Relaxed crystal structures

Ag3SbO4 (P4122), relaxed in HSE06:
{"group": "P4_122", "cell": {"a": 7.186, "c": 8.758}, "sites": [["Ag", "4a", 0, 0.1889, 0], ["Ag", "4a", 0, 0.7303, 0], ["Ag", "4b", 0.5, 0.7997, 0], ["Sb", "4b", 0.5, 0.2806, 0], ["O", "8d", 0.0909, 0.3056, 0.7316], ["O", "8d", 0.3063, 0.4835, 0.9785]]}

Ag4SiO4 (P42/n), relaxed in HSE06:
{"group": "P4_2/n", "origin": 2, "cell": {"a": 7.369, "c": 5.032}, "sites": [["Ag", "8g", 0.0603, 0.6328, 0.2092], ["Si", "2a", 0.25, 0.25, 0.25], ["O", "8g", 0.0753, 0.1948, 0.0654]]}

LiAgO (I4/mmm), relaxed in HSE06:
{"group": "I4/mmm", "cell": {"a": 9.234, "c": 3.757}, "sites": [["Li", "8i", 0.3651, 0, 0], ["Ag", "8h", 0.3395, 0.3395, 0], ["O", "8j", 0.1797, 0.5, 0]]}

Ag2PbO2 (C2/c), relaxed in HSE06:
{"group": "C2/c", "cell": {"a": 9.193, "b": 9.165, "c": 6.194, "beta": 135.22}, "sites": [["Ag", "4a", 0, 0, 0], ["Ag", "4c", 0.25, 0.25, 0], ["Pb", "4e", 0, 0.3914, 0.25], ["O", "8f", 0.1928, 0.4414, 0.1166]]}

NaAgO (I4/mmm), relaxed in HSE06:
{"group": "I4/mmm", "cell": {"a": 9.524, "c": 4.617}, "sites": [["Na", "8i", 0.3433, 0, 0], ["Ag", "8h", 0.344, 0.344, 0], ["O", "8j", 0.1932, 0.5, 0]]}
